Relaxed surfaces of Rb3ScAs2 (Ibam)

Miller indices refer to the conventional cell with roughly a = 8.3 Å, b = 15.5 Å, c = 7.0 Å. A slab's termination, or an adsorbate's site, needn't be the most stable one. Unless it was free, the lattice is the bulk crystal's, which may come from another functional.

A (010) slab (8 As, 12 Rb and 4 Sc atoms), relaxed in r2SCAN:
24
Lattice="7.0237 0 0 0 8.28 0 0 0 29.3097" pbc="T T F"
Rb 3.512 2.482 7.988
Rb 0 5.798 7.988
As 0 2.673 9.41
As 3.512 5.607 9.41
Rb 1.756 0 10.789
Rb 5.268 0 10.789
Sc 1.756 4.14 10.828
Sc 5.268 4.14 10.828
As 3.512 2.644 12.215
As 0 5.636 12.215
Rb 0 2.404 13.68
Rb 3.512 5.876 13.68
Rb 3.512 1.736 15.63
Rb 0 6.544 15.63
As 0 1.496 17.095
As 3.512 6.784 17.095
Sc 1.756 0 18.481
Sc 5.268 0 18.481
Rb 1.756 4.14 18.521
Rb 5.268 4.14 18.521
As 3.512 1.467 19.9
As 0 6.813 19.9
Rb 0 1.658 21.322
Rb 3.512 6.622 21.322

A (110) slab (8 As, 12 Rb and 4 Sc atoms), relaxed in r2SCAN:
24
Lattice="7.0237 0 0 3.5118 8.7236 0 0 0 30.4764" pbc="T T F"
Rb 8.466 6.536 8.271
Rb 7.162 1.217 8.731
As 3.538 0.453 9.624
As 3.485 6.78 10.919
Rb 3.481 3.32 11.538
Rb 6.867 5.356 11.584
Sc 5.287 8.67 11.584
Sc 8.77 8.705 11.619
As 7.048 1.916 12.18
As 7.009 8.182 13.592
Rb 3.493 6.986 14.441
Rb 1.755 1.966 15.236
Rb 5.269 1.964 15.24
Rb 7.042 5.667 16.035
As 3.526 4.471 16.884
As 6.999 2.013 18.296
Rb 3.542 0.609 18.938
Sc 1.766 3.948 18.857
Sc 5.249 3.983 18.893
Rb 3.669 7.297 18.893
As 7.05 5.873 19.557
As 3.486 3.477 20.853
Rb 6.885 2.713 21.745
Rb 9.093 6.117 22.205
